Relaxed structures from a DFT study of these cases:
- the reaction Ga* + 3 F* + 3 Hhfac(g) → Ga vacancy + Ga(hfac)3(g) + 3 HF(g) at a top Ga atom (originally bonded to 5 F) on GaF3(01-12) at its fivefold site
- the vacancy left by removing a top Ga atom (originally bonded to 5 F) and 3 F on GaF3(01-12) at its fivefold site
- the etch reaction GaF3(s) + 3 Hhfac(g) → Ga(hfac)3(g) + 3 HF(g) of bulk GaF3 (R-3c)
- the reaction Ga(hfac)2* + F* + Hhfac(g) → Ga(hfac)3* + HF(g) at a top Ga atom (originally bonded to 5 F) on GaF3(01-12) at its fivefold site
- the reaction Ga* + 3 F* → Ga vacancy + GaF3(g) at a top Ga atom (originally bonded to 5 F) on GaF3(01-12) at its fivefold site
- the reaction Ga(hfac)3* → Ga vacancy + Ga(hfac)3(g) at a top Ga atom (originally bonded to 5 F) on GaF3(01-12) at its fivefold site
- a top Ga atom (originally bonded to 5 F) carrying 3 hfac (the surface has 3 F fewer) on GaF3(01-12) at its fivefold site
- a top Ga atom (originally bonded to 5 F) carrying 2 hfac (the surface has 2 F fewer) on GaF3(01-12) at its fivefold site

They can include metastable forms and reference structures, such as a clean host or a free molecule. Learned potentials proposed many of the starting structures, and made any amorphous part.

A slab (C15F159Ga48H3O6), relaxed in r2SCAN+rVV10 with the first 56 atoms held:
231
Lattice="14.2072 0 0 0.9766 14.1736 0 0 0 30" pbc="T T F"
F 6.819 0.623 6
F 13.922 0.623 6
F 3.511 4.167 6.001
F 10.614 4.166 6
F 7.306 7.71 6
F 14.411 7.71 6
F 3.999 11.253 6
F 11.103 11.253 6
F 2.131 0.551 7.268
F 9.235 0.551 7.268
F 4.355 1.89 7.332
F 11.459 1.89 7.331
F 5.927 4.095 7.269
F 13.031 4.095 7.268
F 1.047 5.433 7.332
F 8.151 5.433 7.331
F 2.62 7.638 7.269
F 9.723 7.638 7.268
F 4.843 8.977 7.332
F 11.947 8.977 7.331
F 6.415 11.182 7.269
F 13.519 11.181 7.269
F 1.536 12.52 7.332
F 8.639 12.52 7.331
Ga 0.254 0.226 7.605
Ga 7.357 0.226 7.605
Ga 4.05 3.77 7.606
Ga 11.153 3.77 7.605
Ga 0.742 7.313 7.606
Ga 7.846 7.313 7.605
Ga 4.538 10.857 7.606
Ga 11.642 10.857 7.605
Ga 3.792 0.278 8.02
Ga 10.896 0.278 8.02
Ga 0.484 3.821 8.02
Ga 7.588 3.821 8.02
Ga 4.28 7.365 8.02
Ga 11.384 7.365 8.02
Ga 0.973 10.908 8.02
Ga 8.076 10.908 8.02
F 7.137 2.047 8.249
F 14.241 2.047 8.249
F 2.252 3.317 8.225
F 9.355 3.317 8.225
F 3.829 5.591 8.25
F 10.933 5.591 8.249
F 6.048 6.86 8.226
F 13.151 6.86 8.225
F 7.626 9.134 8.249
F 14.729 9.134 8.25
F 2.74 10.403 8.226
F 9.844 10.403 8.225
F 4.318 12.678 8.249
F 11.421 12.678 8.249
F 6.536 13.947 8.225
F 13.639 13.947 8.225
F 4.573 3.433 9.459
F 11.682 3.431 9.468
F 1.231 7.032 9.516
F 8.334 7.001 9.477
F 5.072 10.534 9.462
F 12.177 10.534 9.451
F 1.752 14.105 9.489
F 8.858 14.067 9.461
F 3.425 0.873 9.719
F 10.528 0.879 9.711
F 7.208 4.418 9.704
F 14.315 4.384 9.719
F 3.919 7.99 9.699
F 10.993 7.958 9.7
F 7.697 11.503 9.712
F 14.799 11.546 9.696
F 13.322 7.973 10.814
F 1.536 9.365 10.794
F 2.963 11.54 10.849
F 10.055 11.519 10.843
F 5.769 0.885 10.866
F 12.889 0.878 10.904
F 8.118 2.224 10.851
F 2.47 4.411 10.867
F 9.579 4.398 10.857
F 4.829 5.777 10.87
F 11.93 5.756 10.878
F 6.252 7.972 10.886
F 8.6 9.321 10.923
F 5.313 12.876 10.894
F 12.4 12.87 10.859
F 1.028 2.247 10.983
Ga 7.576 0.459 11.208
Ga 4.272 4.01 11.202
Ga 11.388 3.995 11.221
Ga 4.753 11.096 11.204
Ga 11.862 11.086 11.195
Ga 0.482 0.454 11.261
Ga 8.059 7.534 11.257
Ga 0.933 7.609 11.332
Ga 1.21 11.075 11.441
Ga 4.034 0.475 11.491
Ga 11.132 0.46 11.471
Ga 0.718 4.048 11.498
Ga 7.829 4 11.454
Ga 11.634 7.546 11.471
Ga 4.5 7.562 11.455
Ga 8.313 11.102 11.471
F 9.82 7.054 11.74
F 9.32 0.049 11.832
F 10.847 2.28 11.843
F 6.012 3.568 11.804
F 7.509 5.807 11.828
F 14.606 5.833 11.835
F 2.745 7.116 11.825
F 11.328 9.39 11.797
F 6.497 10.698 11.841
F 13.606 10.712 11.835
F 8.015 12.936 11.833
F 2.238 0.045 11.854
F 3.749 2.302 11.865
F 13.132 3.574 11.87
F 4.233 9.397 11.855
F 0.939 12.906 11.854
F 7.186 1.096 12.984
F 11.032 4.59 13.007
F 3.894 4.66 12.99
F 7.678 8.097 13.032
F 0.616 8.214 12.965
F 4.358 11.747 12.985
F 11.487 11.753 12.968
F 0.14 1.041 13.066
F 11.667 0.088 13.232
F 8.389 3.606 13.189
F 5.044 7.216 13.237
F 12.129 7.168 13.249
F 1.786 10.721 13.2
F 8.869 10.849 13.229
F 4.561 0.139 13.273
F 1.284 3.875 13.307
F 10.052 8.4 13.863
F 6.302 4.51 14.303
F 8.739 5.945 14.316
F 9.573 1.036 14.425
F 12.292 9.499 14.423
F 6.746 11.737 14.395
F 2.479 0.939 14.516
F 11.951 2.383 14.452
F 5.384 9.534 14.48
F 1.955 12.964 14.541
F 9.143 13.103 14.549
F 4.779 2.448 14.569
Ga 4.508 4.252 14.644
F 13.379 4.569 14.615
Ga 4.975 11.339 14.637
Ga 12.015 11.275 14.639
F 13.87 11.504 14.585
Ga 7.767 0.729 14.671
Ga 11.554 4.169 14.71
Ga 8.47 7.789 14.725
Ga 0.682 0.629 14.774
Ga 8.09 4.263 14.995
Ga 11.436 7.775 14.964
F 3.176 8.052 14.967
Ga 1.46 11.076 15.014
Ga 4.274 0.64 15.137
Ga 11.35 0.637 15.059
Ga 0.967 4.322 15.15
F 1.304 6.238 15.087
Ga 5.013 7.743 15.056
Ga 8.528 11.329 15.081
F 6.786 7.242 15.333
F 8.013 9.523 15.297
F 6.128 0.262 15.399
F 13.205 0.264 15.414
F 0.595 2.421 15.381
F 7.602 2.396 15.42
F 9.881 3.723 15.35
F 2.82 3.999 15.429
F 11.366 5.872 15.362
F 1.019 9.262 15.426
F 3.342 10.828 15.368
F 10.378 10.879 15.426
F 11.924 12.944 15.406
F 4.577 5.894 15.479
F 4.789 12.958 15.503
F 9.755 7.668 16.075
Ga 1.823 7.718 16.227
F 12.435 8 16.386
F 7.646 4.829 16.593
F 10.96 1.08 16.706
O 1.154 11.741 16.734
F 8.11 11.838 16.702
F 3.932 1.174 16.767
O 5.062 8.414 16.838
F 1.22 0.146 16.946
F 11.939 3.549 16.871
O 0.548 4.684 16.976
O 2.868 6.468 17.285
O 14.699 7.608 17.534
O 2.491 9.252 17.52
C 13.739 4.775 17.73
C 1.837 12.104 17.747
F 13.577 2.405 17.753
C 12.883 3.514 17.89
C 5.433 7.87 17.925
F 7.73 8.377 17.924
C 1.696 13.602 18.035
F 3.244 3.838 18.183
C 3.691 6.152 18.175
C 13.762 7.19 18.235
F 14.632 13.937 18.172
C 13.282 5.887 18.402
C 4.896 6.756 18.539
C 6.601 8.607 18.602
C 2.558 9.914 18.559
F 6.364 9.921 18.598
F 13.418 9.499 18.691
C 2.507 11.327 18.656
F 12.197 3.467 19.02
C 3.251 4.91 18.982
H 12.433 5.765 19.059
C 13.101 8.276 19.114
F 2.382 14.024 19.082
F 11.777 8.158 19.16
H 5.392 6.381 19.42
F 2.01 5.089 19.458
H 2.859 11.792 19.565
F 2.313 7.917 19.841
F 6.788 8.215 19.867
C 2.722 9.185 19.917
F 4.053 4.653 20.018
F 4.015 9.193 20.287
F 13.573 8.142 20.372
F 2.02 9.789 20.878

A slab (C15F159Ga48H3O6), relaxed in r2SCAN+rVV10 with the first 56 atoms held:
231
Lattice="14.2072 0 0 0.9766 14.1736 0 0 0 30" pbc="T T F"
F 6.819 0.623 6
F 13.922 0.623 6
F 3.511 4.167 6.001
F 10.614 4.166 6
F 7.306 7.71 6
F 14.411 7.71 6
F 3.999 11.253 6
F 11.103 11.253 6
F 2.131 0.551 7.268
F 9.235 0.551 7.268
F 4.355 1.89 7.332
F 11.459 1.89 7.331
F 5.927 4.095 7.269
F 13.031 4.095 7.268
F 1.047 5.433 7.332
F 8.151 5.433 7.331
F 2.62 7.638 7.269
F 9.723 7.638 7.268
F 4.843 8.977 7.332
F 11.947 8.977 7.331
F 6.415 11.182 7.269
F 13.519 11.181 7.269
F 1.536 12.52 7.332
F 8.639 12.52 7.331
Ga 0.254 0.226 7.605
Ga 7.357 0.226 7.605
Ga 4.05 3.77 7.606
Ga 11.153 3.77 7.605
Ga 0.742 7.313 7.606
Ga 7.846 7.313 7.605
Ga 4.538 10.857 7.606
Ga 11.642 10.857 7.605
Ga 3.792 0.278 8.02
Ga 10.896 0.278 8.02
Ga 0.484 3.821 8.02
Ga 7.588 3.821 8.02
Ga 4.28 7.365 8.02
Ga 11.384 7.365 8.02
Ga 0.973 10.908 8.02
Ga 8.076 10.908 8.02
F 7.137 2.047 8.249
F 14.241 2.047 8.249
F 2.252 3.317 8.225
F 9.355 3.317 8.225
F 3.829 5.591 8.25
F 10.933 5.591 8.249
F 6.048 6.86 8.226
F 13.151 6.86 8.225
F 7.626 9.134 8.249
F 14.729 9.134 8.25
F 2.74 10.403 8.226
F 9.844 10.403 8.225
F 4.318 12.678 8.249
F 11.421 12.678 8.249
F 6.536 13.947 8.225
F 13.639 13.947 8.225
F 4.574 3.432 9.459
F 11.682 3.431 9.467
F 1.23 7.032 9.516
F 8.335 7.001 9.476
F 5.072 10.535 9.462
F 12.177 10.533 9.45
F 1.752 14.106 9.49
F 8.857 14.067 9.46
F 3.424 0.873 9.719
F 10.527 0.88 9.71
F 7.209 4.416 9.704
F 14.317 4.385 9.719
F 3.919 7.99 9.699
F 10.993 7.957 9.701
F 7.696 11.503 9.712
F 14.799 11.546 9.696
F 13.322 7.971 10.817
F 1.537 9.365 10.795
F 2.964 11.54 10.849
F 10.054 11.518 10.842
F 5.768 0.885 10.866
F 12.889 0.879 10.904
F 8.118 2.224 10.853
F 2.472 4.411 10.866
F 9.579 4.398 10.856
F 4.83 5.777 10.869
F 11.931 5.756 10.879
F 6.253 7.972 10.885
F 8.6 9.321 10.923
F 5.313 12.876 10.895
F 12.399 12.87 10.856
F 1.028 2.246 10.981
Ga 7.575 0.459 11.208
Ga 4.273 4.01 11.202
Ga 11.389 3.994 11.221
Ga 4.753 11.096 11.204
Ga 11.862 11.085 11.195
Ga 0.481 0.455 11.263
Ga 8.059 7.534 11.257
Ga 0.934 7.608 11.333
Ga 1.21 11.075 11.441
Ga 4.033 0.475 11.491
Ga 11.131 0.459 11.469
Ga 0.719 4.046 11.497
Ga 7.83 4 11.456
Ga 11.634 7.546 11.473
Ga 4.501 7.562 11.454
Ga 8.313 11.102 11.471
F 9.82 7.055 11.742
F 9.319 0.047 11.829
F 10.846 2.28 11.84
F 6.013 3.568 11.806
F 0.402 5.832 11.838
F 7.509 5.806 11.828
F 2.747 7.116 11.825
F 11.328 9.389 11.797
F 6.497 10.698 11.842
F 13.607 10.711 11.834
F 8.014 12.936 11.833
F 2.237 0.045 11.855
F 3.749 2.303 11.865
F 13.131 3.574 11.868
F 4.234 9.397 11.854
F 0.938 12.906 11.855
F 7.183 1.094 12.984
F 11.029 4.595 13.006
F 3.897 4.662 12.99
F 7.678 8.096 13.031
F 0.617 8.213 12.966
F 4.359 11.748 12.985
F 11.486 11.75 12.966
F 0.14 1.043 13.068
F 11.668 0.083 13.227
F 8.393 3.603 13.192
F 5.046 7.216 13.235
F 1.789 10.725 13.199
F 8.869 10.85 13.23
F 4.556 0.14 13.275
F 1.292 3.865 13.303
F 12.124 7.165 13.254
F 10.052 8.402 13.868
F 6.305 4.506 14.31
F 8.743 5.941 14.312
F 9.571 1.036 14.406
F 11.941 2.381 14.43
F 12.298 9.495 14.416
F 6.748 11.737 14.4
F 2.475 0.947 14.523
F 5.385 9.535 14.478
F 1.951 12.971 14.544
F 4.778 2.448 14.57
Ga 4.509 4.253 14.644
F 13.387 4.569 14.582
Ga 4.976 11.341 14.638
Ga 12.017 11.271 14.636
F 13.87 11.505 14.58
F 9.144 13.102 14.556
Ga 7.767 0.729 14.671
Ga 11.563 4.17 14.702
Ga 8.469 7.785 14.724
Ga 0.677 0.636 14.78
Ga 8.098 4.261 14.999
Ga 11.435 7.774 14.969
F 3.178 8.057 14.962
Ga 1.461 11.082 15.013
Ga 4.271 0.642 15.139
Ga 11.343 0.636 15.05
Ga 0.968 4.326 15.142
F 1.312 6.241 15.071
Ga 5.014 7.744 15.053
Ga 8.53 11.325 15.084
F 6.786 7.238 15.331
F 8.014 9.519 15.298
F 6.127 0.266 15.399
F 13.197 0.273 15.416
F 0.583 2.427 15.393
F 7.613 2.395 15.425
F 9.895 3.733 15.364
F 2.819 3.999 15.428
F 11.396 5.868 15.377
F 1.022 9.267 15.42
F 3.343 10.833 15.369
F 10.381 10.873 15.425
F 11.923 12.942 15.398
F 4.575 5.896 15.478
F 4.789 12.96 15.503
F 9.749 7.649 16.074
Ga 1.823 7.72 16.217
F 12.407 8.027 16.405
F 7.649 4.833 16.593
F 10.934 1.072 16.695
O 1.148 11.739 16.733
F 8.114 11.83 16.706
F 3.932 1.175 16.77
F 12.05 3.461 16.821
O 5.063 8.414 16.835
F 1.212 0.147 16.948
O 0.545 4.712 16.962
O 2.862 6.473 17.282
O 14.689 7.622 17.515
O 2.49 9.255 17.52
C 13.744 4.791 17.729
C 1.828 12.104 17.748
F 13.659 2.424 17.866
C 12.919 3.515 17.901
C 5.43 7.871 17.922
F 7.729 8.373 17.925
C 1.68 13.602 18.035
F 3.236 3.843 18.181
C 3.685 6.156 18.172
C 13.761 7.204 18.228
F 14.615 13.934 18.161
C 13.285 5.9 18.403
C 4.89 6.758 18.537
C 6.599 8.606 18.601
C 2.556 9.917 18.558
F 6.364 9.921 18.595
F 13.425 9.513 18.691
C 2.5 11.33 18.656
F 12.163 3.496 18.985
C 3.243 4.915 18.979
H 12.446 5.775 19.07
C 13.109 8.291 19.114
F 2.357 14.027 19.087
F 11.786 8.174 19.171
H 5.385 6.383 19.419
F 2 5.094 19.453
H 2.85 11.795 19.566
F 2.308 7.92 19.838
F 6.783 8.215 19.867
C 2.72 9.187 19.916
F 4.042 4.658 20.017
F 4.014 9.192 20.285
F 13.591 8.153 20.368
F 2.02 9.791 20.879

A slab (C15F159Ga48H3O6), relaxed in r2SCAN+rVV10 with the first 56 atoms held:
231
Lattice="14.2072 0 0 0.9766 14.1736 0 0 0 30" pbc="T T F"
F 6.819 0.623 6
F 13.922 0.623 6
F 3.511 4.167 6.001
F 10.614 4.166 6
F 7.306 7.71 6
F 14.411 7.71 6
F 3.999 11.253 6
F 11.103 11.253 6
F 2.131 0.551 7.268
F 9.235 0.551 7.268
F 4.355 1.89 7.332
F 11.459 1.89 7.331
F 5.927 4.095 7.269
F 13.031 4.095 7.268
F 1.047 5.433 7.332
F 8.151 5.433 7.331
F 2.62 7.638 7.269
F 9.723 7.638 7.268
F 4.843 8.977 7.332
F 11.947 8.977 7.331
F 6.415 11.182 7.269
F 13.519 11.181 7.269
F 1.536 12.52 7.332
F 8.639 12.52 7.331
Ga 0.254 0.226 7.605
Ga 7.357 0.226 7.605
Ga 4.05 3.77 7.606
Ga 11.153 3.77 7.605
Ga 0.742 7.313 7.606
Ga 7.846 7.313 7.605
Ga 4.538 10.857 7.606
Ga 11.642 10.857 7.605
Ga 3.792 0.278 8.02
Ga 10.896 0.278 8.02
Ga 0.484 3.821 8.02
Ga 7.588 3.821 8.02
Ga 4.28 7.365 8.02
Ga 11.384 7.365 8.02
Ga 0.973 10.908 8.02
Ga 8.076 10.908 8.02
F 7.137 2.047 8.249
F 14.241 2.047 8.249
F 2.252 3.317 8.225
F 9.355 3.317 8.225
F 3.829 5.591 8.25
F 10.933 5.591 8.249
F 6.048 6.86 8.226
F 13.151 6.86 8.225
F 7.626 9.134 8.249
F 14.729 9.134 8.25
F 2.74 10.403 8.226
F 9.844 10.403 8.225
F 4.318 12.678 8.249
F 11.421 12.678 8.249
F 6.536 13.947 8.225
F 13.639 13.947 8.225
F 11.678 3.441 9.468
F 4.574 3.481 9.496
F 1.243 7.003 9.497
F 8.347 7.002 9.492
F 5.062 10.536 9.47
F 12.157 10.52 9.453
F 1.713 14.107 9.511
F 8.864 14.073 9.46
F 3.43 0.872 9.711
F 10.543 0.889 9.713
F 7.246 4.423 9.72
F 14.276 4.459 9.673
F 3.952 7.963 9.715
F 10.95 7.973 9.692
F 7.694 11.504 9.711
F 14.773 11.556 9.675
F 13.327 7.96 10.74
F 1.535 9.352 10.73
F 5.78 0.887 10.844
F 10.042 11.507 10.839
F 0.989 2.221 10.858
F 8.147 2.241 10.874
F 2.5 4.43 10.853
F 9.59 4.438 10.885
F 11.913 5.779 10.864
F 8.602 9.324 10.906
F 2.96 11.541 10.865
F 5.321 12.858 10.886
F 12.388 12.874 10.858
F 12.886 0.886 10.97
F 4.852 5.78 10.977
F 6.269 7.966 10.974
Ga 7.574 0.472 11.206
Ga 11.39 4.004 11.223
Ga 4.752 11.098 11.226
Ga 11.85 11.097 11.192
Ga 0.48 0.449 11.331
Ga 4.289 4.007 11.294
Ga 8.086 7.545 11.262
Ga 0.939 7.589 11.288
Ga 0.727 4.021 11.364
Ga 11.645 7.576 11.419
Ga 1.196 11.056 11.388
Ga 4.039 0.465 11.476
Ga 11.124 0.471 11.482
Ga 7.849 4.009 11.493
Ga 4.491 7.566 11.497
Ga 8.302 11.107 11.475
F 2.247 0.015 11.822
F 9.314 0.048 11.819
F 3.739 2.286 11.836
F 10.836 2.305 11.85
F 6.055 3.567 11.838
F 13.141 3.589 11.825
F 2.726 7.109 11.813
F 4.209 9.403 11.84
F 11.327 9.392 11.843
F 6.503 10.678 11.843
F 13.59 10.676 11.784
F 0.911 12.874 11.833
F 8.021 12.935 11.841
F 0.445 5.789 11.855
F 7.568 5.836 11.879
F 9.852 7.151 11.857
F 0.582 8.24 12.888
F 7.207 1.119 12.976
F 11.082 4.655 13.014
F 4.4 11.682 13.036
F 11.435 11.744 12.956
F 1.374 3.53 13.058
F 3.974 4.565 13.121
F 7.793 8.17 13.069
F 1.746 10.602 13.138
F 4.595 0.088 13.214
F 11.603 0.087 13.239
F 0.223 1.024 13.152
F 8.441 3.685 13.247
F 12.247 7.238 13.175
F 8.846 10.783 13.24
F 4.911 7.358 13.322
F 13.834 11.812 14.244
F 2.024 12.987 14.228
F 4.916 2.394 14.347
F 9.565 1.028 14.449
F 2.516 1.106 14.38
F 11.945 2.418 14.427
F 6.367 4.62 14.398
F 13.483 4.472 14.52
F 8.708 6.011 14.535
F 12.499 9.613 14.521
F 6.744 11.605 14.486
F 9.135 13.086 14.481
F 10.225 8.088 14.648
Ga 12.06 11.401 14.626
Ga 7.76 0.72 14.667
Ga 11.631 4.203 14.694
F 5.171 9.526 14.73
Ga 1.077 3.968 14.791
F 1.416 5.76 14.801
Ga 8.358 7.79 14.772
Ga 1.424 11.37 14.782
Ga 4.933 11.388 14.764
Ga 4.602 4.162 14.864
Ga 0.787 0.579 14.963
Ga 4.264 0.736 15.049
Ga 12.174 7.794 14.956
Ga 11.369 0.676 15.08
Ga 8.097 4.237 15.095
F 2.715 7.94 15.138
Ga 8.577 11.338 15.081
Ga 4.685 7.748 15.173
F 13.165 0.219 15.313
F 11.646 5.952 15.342
F 14.061 7.739 15.252
F 6.136 0.251 15.374
F 7.651 2.397 15.431
F 2.8 3.677 15.366
F 9.986 3.871 15.423
F 4.356 5.955 15.397
F 6.607 7.43 15.41
F 8.174 9.483 15.448
F 10.438 10.887 15.355
F 3.208 10.964 15.365
F 4.762 13.083 15.415
F 0.481 2.43 15.534
F 11.894 12.994 15.497
Ga 1.359 7.054 16.189
F 0.745 10.658 16.221
F 2.231 14.137 16.543
O 5.127 3.786 16.642
F 10.963 1.227 16.69
F 3.998 1.292 16.69
F 7.822 4.794 16.735
F 8.268 11.849 16.723
O 11.899 8.208 16.767
F 12.386 3.533 16.942
F 5.525 11.104 16.935
O 13.982 5.945 17.009
O 4.342 8.156 17.027
O 2.47 5.78 17.172
F 9.123 7.424 17.182
O 1.266 8.326 17.564
C 11.419 7.484 17.695
C 4.214 9.248 17.661
F 6.585 9.34 17.667
C 4.794 3.731 17.838
C 13.045 5.614 17.755
C 5.506 10.066 17.866
F 6.523 2.091 17.956
C 13.016 4.097 18.034
F 14.237 3.582 18.089
C 10.005 7.924 18.119
F 9.877 9.238 18.121
C 1.755 9.331 18.13
C 11.936 6.332 18.248
C 3.072 9.8 18.209
C 2.859 5.361 18.305
C 3.817 4.403 18.597
F 13.689 9.897 18.566
C 5.711 2.82 18.699
H 3.201 10.719 18.765
H 11.326 5.826 18.983
C 0.723 10.092 18.996
F 0.968 11.399 19.043
F 12.34 3.738 19.109
F 5.571 10.65 19.05
F 9.624 7.44 19.294
F 0.935 6.272 19.417
F 4.981 2.008 19.474
F 6.456 3.594 19.513
H 3.883 4.161 19.648
C 2.246 6.027 19.563
F 2.857 7.211 19.765
F 0.809 9.604 20.252
F 2.388 5.306 20.675
